Relaxed structures from a DFT study of the solute Sn on the (0001) surface of Ru (P63/mmc); unreconstructed, on the vicinal (01-19) surface with terraces 10.5 Å wide on average, between A and B steps in turn, one Sn per 8.1 Å of step

They can include metastable forms, forms that only their symmetry keeps from distorting, and reference structures, such as a clean host or a free molecule. Many lattices were held, and may come from another functional.

A slab (138 Ru and 1 Sn atoms), relaxed in PBEsol with the first 69 atoms held:
139
Lattice="8.0601 0 0 4.0301 21.3647 0 0 0 24.2" pbc="T T F"
Ru 2.687 12.112 5.488
Ru 5.373 12.112 5.488
Ru 8.06 12.112 5.488
Ru 1.343 1.81 5.565
Ru 4.03 1.81 5.565
Ru 6.717 1.81 5.565
Ru 4.03 14.392 5.949
Ru 6.717 14.392 5.949
Ru 9.403 14.392 5.949
Ru 2.687 4.09 6.026
Ru 5.373 4.09 6.026
Ru 8.06 4.09 6.026
Ru 5.373 16.673 6.41
Ru 8.06 16.673 6.41
Ru 10.747 16.673 6.41
Ru 1.343 6.371 6.487
Ru 4.03 6.371 6.487
Ru 6.717 6.371 6.487
Ru 2.687 8.651 6.949
Ru 5.373 8.651 6.949
Ru 8.06 8.651 6.949
Ru 4.03 18.954 6.872
Ru 6.717 18.954 6.872
Ru 9.403 18.954 6.872
Ru 5.373 21.234 7.333
Ru 8.06 21.234 7.333
Ru 10.747 21.234 7.333
Ru 4.03 10.932 7.41
Ru 6.717 10.932 7.41
Ru 9.403 10.932 7.41
Ru 2.687 2.15 7.794
Ru 5.373 2.15 7.794
Ru 8.06 2.15 7.794
Ru 2.687 13.213 7.871
Ru 5.373 13.213 7.871
Ru 8.06 13.213 7.871
Ru 1.343 4.431 8.255
Ru 4.03 4.431 8.255
Ru 6.717 4.431 8.255
Ru 4.03 15.493 8.332
Ru 6.717 15.493 8.332
Ru 9.403 15.493 8.332
Ru 2.687 6.711 8.717
Ru 5.373 6.711 8.717
Ru 8.06 6.711 8.717
Ru 5.373 17.774 8.793
Ru 8.06 17.774 8.793
Ru 10.747 17.774 8.793
Ru 4.03 8.992 9.178
Ru 6.717 8.992 9.178
Ru 9.403 8.992 9.178
Ru 4.03 20.054 9.255
Ru 6.717 20.054 9.255
Ru 9.403 20.054 9.255
Ru 2.687 11.272 9.639
Ru 5.373 11.272 9.639
Ru 8.06 11.272 9.639
Ru 1.343 0.97 9.716
Ru 4.03 0.97 9.716
Ru 6.717 0.97 9.716
Ru 4.03 13.553 10.1
Ru 6.717 13.553 10.1
Ru 9.403 13.553 10.1
Ru 2.687 3.251 10.177
Ru 5.373 3.251 10.177
Ru 8.06 3.251 10.177
Ru 5.373 15.834 10.562
Ru 8.06 15.834 10.562
Ru 10.747 15.834 10.562
Ru 1.343 5.534 10.636
Ru 4.03 5.53 10.639
Ru 6.717 5.53 10.639
Ru 4.032 18.12 11.017
Ru 6.715 18.12 11.017
Ru 9.403 18.124 11.021
Ru 2.686 7.821 11.093
Ru 5.373 7.822 11.093
Ru 8.061 7.821 11.093
Ru 5.373 20.415 11.484
Ru 8.058 20.403 11.485
Ru 10.749 20.403 11.485
Ru 4.029 10.115 11.557
Ru 6.718 10.115 11.557
Ru 9.403 10.116 11.559
Ru 2.678 1.324 11.955
Ru 5.373 1.324 11.974
Ru 8.069 1.324 11.955
Ru 2.686 12.381 12.035
Ru 5.373 12.379 12.034
Ru 8.061 12.381 12.035
Ru 1.343 3.589 12.433
Ru 4.028 3.589 12.43
Ru 6.718 3.589 12.43
Ru 4.03 14.655 12.512
Ru 6.717 14.655 12.512
Ru 9.403 14.653 12.51
Ru 2.686 5.87 12.879
Ru 5.373 5.865 12.875
Ru 8.06 5.87 12.879
Ru 5.373 16.92 12.946
Ru 8.059 16.925 12.951
Ru 10.748 16.925 12.951
Ru 4.03 8.144 13.321
Ru 6.717 8.144 13.321
Ru 9.403 8.141 13.323
Ru 4.026 19.216 13.413
Ru 6.721 19.216 13.413
Ru 9.403 19.214 13.416
Ru 3.985 0.131 13.828
Ru 6.761 0.131 13.828
Ru 2.687 10.467 13.822
Ru 5.373 10.465 13.821
Ru 8.06 10.467 13.822
Ru 1.343 0.165 13.865
Ru 4.028 12.737 14.203
Ru 6.719 12.737 14.203
Ru 9.403 12.737 14.205
Ru 2.669 2.438 14.272
Ru 8.078 2.438 14.272
Ru 5.373 2.469 14.324
Ru 5.373 14.991 14.649
Ru 8.06 14.989 14.65
Ru 10.747 14.989 14.65
Ru 1.343 4.7 14.726
Ru 4.029 4.698 14.731
Ru 6.718 4.698 14.731
Ru 4.04 17.296 15.103
Ru 6.707 17.296 15.103
Ru 9.403 17.312 15.109
Ru 2.687 7.021 15.167
Ru 5.373 7.015 15.162
Ru 8.06 7.021 15.167
Ru 5.373 19.453 15.517
Ru 8.053 19.453 15.537
Ru 10.754 19.453 15.537
Ru 4.031 9.173 15.584
Ru 6.716 9.173 15.584
Ru 9.403 9.174 15.585
Sn 5.373 0.452 16.175

A slab (138 Ru and 1 Sn atoms), relaxed in PBEsol with the first 69 atoms held:
139
Lattice="8.0601 0 0 4.0301 21.3647 0 0 0 24.2" pbc="T T F"
Ru 2.687 12.112 5.488
Ru 5.373 12.112 5.488
Ru 8.06 12.112 5.488
Ru 1.343 1.81 5.565
Ru 4.03 1.81 5.565
Ru 6.717 1.81 5.565
Ru 4.03 14.392 5.949
Ru 6.717 14.392 5.949
Ru 9.403 14.392 5.949
Ru 2.687 4.09 6.026
Ru 5.373 4.09 6.026
Ru 8.06 4.09 6.026
Ru 5.373 16.673 6.41
Ru 8.06 16.673 6.41
Ru 10.747 16.673 6.41
Ru 1.343 6.371 6.487
Ru 4.03 6.371 6.487
Ru 6.717 6.371 6.487
Ru 2.687 8.651 6.949
Ru 5.373 8.651 6.949
Ru 8.06 8.651 6.949
Ru 4.03 18.954 6.872
Ru 6.717 18.954 6.872
Ru 9.403 18.954 6.872
Ru 5.373 21.234 7.333
Ru 8.06 21.234 7.333
Ru 10.747 21.234 7.333
Ru 4.03 10.932 7.41
Ru 6.717 10.932 7.41
Ru 9.403 10.932 7.41
Ru 2.687 2.15 7.794
Ru 5.373 2.15 7.794
Ru 8.06 2.15 7.794
Ru 2.687 13.213 7.871
Ru 5.373 13.213 7.871
Ru 8.06 13.213 7.871
Ru 1.343 4.431 8.255
Ru 4.03 4.431 8.255
Ru 6.717 4.431 8.255
Ru 4.03 15.493 8.332
Ru 6.717 15.493 8.332
Ru 9.403 15.493 8.332
Ru 2.687 6.711 8.717
Ru 5.373 6.711 8.717
Ru 8.06 6.711 8.717
Ru 5.373 17.774 8.793
Ru 8.06 17.774 8.793
Ru 10.747 17.774 8.793
Ru 4.03 8.992 9.178
Ru 6.717 8.992 9.178
Ru 9.403 8.992 9.178
Ru 4.03 20.054 9.255
Ru 6.717 20.054 9.255
Ru 9.403 20.054 9.255
Ru 2.687 11.272 9.639
Ru 5.373 11.272 9.639
Ru 8.06 11.272 9.639
Ru 1.343 0.97 9.716
Ru 4.03 0.97 9.716
Ru 6.717 0.97 9.716
Ru 4.03 13.553 10.1
Ru 6.717 13.553 10.1
Ru 9.403 13.553 10.1
Ru 2.687 3.251 10.177
Ru 5.373 3.251 10.177
Ru 8.06 3.251 10.177
Ru 5.373 15.834 10.562
Ru 8.06 15.834 10.562
Ru 10.747 15.834 10.562
Ru 1.343 5.529 10.644
Ru 4.03 5.529 10.644
Ru 6.717 5.528 10.636
Ru 4.03 18.12 11.009
Ru 6.717 18.118 11.011
Ru 9.404 18.12 11.009
Ru 2.687 7.821 11.095
Ru 5.372 7.824 11.093
Ru 8.061 7.824 11.093
Ru 5.373 20.411 11.496
Ru 8.06 20.411 11.496
Ru 10.747 20.411 11.498
Ru 4.03 10.114 11.559
Ru 6.717 10.116 11.558
Ru 9.404 10.114 11.559
Ru 2.687 1.308 11.95
Ru 5.373 1.304 11.969
Ru 8.061 1.304 11.969
Ru 2.687 12.382 12.035
Ru 5.372 12.379 12.035
Ru 8.061 12.379 12.035
Ru 1.345 3.584 12.416
Ru 4.028 3.584 12.416
Ru 6.717 3.587 12.43
Ru 4.03 14.652 12.513
Ru 6.717 14.652 12.512
Ru 9.404 14.652 12.513
Ru 2.687 5.866 12.869
Ru 5.375 5.873 12.861
Ru 8.058 5.873 12.861
Ru 5.373 16.925 12.942
Ru 8.061 16.925 12.942
Ru 10.747 16.924 12.944
Ru 4.033 8.145 13.324
Ru 6.717 8.147 13.321
Ru 9.4 8.145 13.324
Ru 4.033 19.208 13.396
Ru 6.717 19.213 13.399
Ru 9.401 19.208 13.396
Ru 2.687 10.468 13.826
Ru 5.372 10.466 13.827
Ru 8.061 10.466 13.827
Ru 1.342 0.156 13.878
Ru 4.031 0.156 13.878
Ru 6.717 0.161 13.887
Ru 4.031 12.738 14.204
Ru 6.717 12.738 14.202
Ru 9.403 12.738 14.204
Ru 2.687 2.412 14.283
Ru 5.382 2.42 14.276
Ru 8.052 2.42 14.276
Ru 5.374 14.994 14.647
Ru 8.059 14.994 14.647
Ru 1.327 4.698 14.742
Ru 4.046 4.698 14.742
Ru 6.717 4.688 14.716
Ru 10.747 14.995 14.652
Ru 4.03 17.305 15.097
Ru 6.717 17.304 15.097
Ru 9.403 17.305 15.097
Ru 2.687 7.009 15.169
Ru 5.369 7.017 15.159
Ru 8.065 7.017 15.159
Ru 5.373 19.459 15.501
Ru 8.061 19.459 15.501
Ru 10.747 19.465 15.496
Ru 4.029 9.171 15.587
Ru 6.717 9.174 15.585
Ru 9.404 9.171 15.587
Sn 2.687 3.557 16.77

A slab (138 Ru and 1 Sn atoms), relaxed in PBEsol with the first 69 atoms held:
139
Lattice="8.0601 0 0 4.0301 21.3647 0 0 0 24.2" pbc="T T F"
Ru 2.687 12.112 5.488
Ru 5.373 12.112 5.488
Ru 8.06 12.112 5.488
Ru 1.343 1.81 5.565
Ru 4.03 1.81 5.565
Ru 6.717 1.81 5.565
Ru 4.03 14.392 5.949
Ru 6.717 14.392 5.949
Ru 9.403 14.392 5.949
Ru 2.687 4.09 6.026
Ru 5.373 4.09 6.026
Ru 8.06 4.09 6.026
Ru 5.373 16.673 6.41
Ru 8.06 16.673 6.41
Ru 10.747 16.673 6.41
Ru 1.343 6.371 6.487
Ru 4.03 6.371 6.487
Ru 6.717 6.371 6.487
Ru 2.687 8.651 6.949
Ru 5.373 8.651 6.949
Ru 8.06 8.651 6.949
Ru 4.03 18.954 6.872
Ru 6.717 18.954 6.872
Ru 9.403 18.954 6.872
Ru 5.373 21.234 7.333
Ru 8.06 21.234 7.333
Ru 10.747 21.234 7.333
Ru 4.03 10.932 7.41
Ru 6.717 10.932 7.41
Ru 9.403 10.932 7.41
Ru 2.687 2.15 7.794
Ru 5.373 2.15 7.794
Ru 8.06 2.15 7.794
Ru 2.687 13.213 7.871
Ru 5.373 13.213 7.871
Ru 8.06 13.213 7.871
Ru 1.343 4.431 8.255
Ru 4.03 4.431 8.255
Ru 6.717 4.431 8.255
Ru 4.03 15.493 8.332
Ru 6.717 15.493 8.332
Ru 9.403 15.493 8.332
Ru 2.687 6.711 8.717
Ru 5.373 6.711 8.717
Ru 8.06 6.711 8.717
Ru 5.373 17.774 8.793
Ru 8.06 17.774 8.793
Ru 10.747 17.774 8.793
Ru 4.03 8.992 9.178
Ru 6.717 8.992 9.178
Ru 9.403 8.992 9.178
Ru 4.03 20.054 9.255
Ru 6.717 20.054 9.255
Ru 9.403 20.054 9.255
Ru 2.687 11.272 9.639
Ru 5.373 11.272 9.639
Ru 8.06 11.272 9.639
Ru 1.343 0.97 9.716
Ru 4.03 0.97 9.716
Ru 6.717 0.97 9.716
Ru 4.03 13.553 10.1
Ru 6.717 13.553 10.1
Ru 9.403 13.553 10.1
Ru 2.687 3.251 10.177
Ru 5.373 3.251 10.177
Ru 8.06 3.251 10.177
Ru 5.373 15.834 10.562
Ru 8.06 15.834 10.562
Ru 10.747 15.834 10.562
Ru 1.343 5.531 10.636
Ru 4.029 5.529 10.636
Ru 6.718 5.529 10.636
Ru 4.031 18.122 11.012
Ru 6.716 18.122 11.012
Ru 9.403 18.123 11.009
Ru 2.686 7.819 11.093
Ru 5.373 7.821 11.091
Ru 8.061 7.819 11.093
Ru 5.373 20.413 11.493
Ru 8.058 20.416 11.494
Ru 10.749 20.416 11.494
Ru 4.03 10.111 11.558
Ru 6.717 10.111 11.558
Ru 9.403 10.116 11.556
Ru 2.685 1.313 11.966
Ru 5.373 1.311 11.968
Ru 8.062 1.313 11.966
Ru 2.694 12.379 12.032
Ru 5.373 12.373 12.047
Ru 8.053 12.379 12.032
Ru 1.343 3.586 12.425
Ru 4.029 3.586 12.425
Ru 6.718 3.586 12.425
Ru 9.403 14.65 12.523
Ru 4.032 14.651 12.505
Ru 6.714 14.651 12.505
Ru 2.687 5.862 12.876
Ru 5.373 5.862 12.875
Ru 8.06 5.862 12.876
Ru 5.373 16.926 12.938
Ru 8.062 16.936 12.935
Ru 10.745 16.936 12.935
Ru 4.033 8.131 13.318
Ru 6.713 8.131 13.318
Ru 9.403 8.139 13.323
Ru 4.031 19.22 13.398
Ru 6.716 19.22 13.398
Ru 9.403 19.224 13.402
Ru 2.69 10.461 13.818
Ru 5.373 10.46 13.823
Ru 8.057 10.461 13.818
Ru 1.343 0.167 13.886
Ru 4.031 0.159 13.879
Ru 6.716 0.159 13.879
Ru 4.04 12.735 14.205
Ru 6.706 12.735 14.205
Ru 9.403 12.654 14.206
Ru 2.685 2.43 14.272
Ru 5.373 2.431 14.271
Ru 8.062 2.43 14.272
Ru 1.343 4.694 14.726
Ru 4.03 4.689 14.726
Ru 6.716 4.689 14.726
Ru 5.373 14.999 14.654
Ru 8.005 15.039 14.675
Ru 10.802 15.039 14.675
Ru 4.029 17.308 15.095
Ru 6.718 17.308 15.095
Ru 9.403 17.322 15.096
Ru 2.684 7.012 15.163
Ru 5.373 7.006 15.162
Ru 8.063 7.012 15.163
Ru 5.373 19.479 15.501
Ru 8.053 19.47 15.503
Ru 10.753 19.47 15.503
Ru 4.031 9.164 15.58
Ru 6.716 9.164 15.58
Ru 9.403 9.176 15.587
Sn 9.403 13.838 16.622
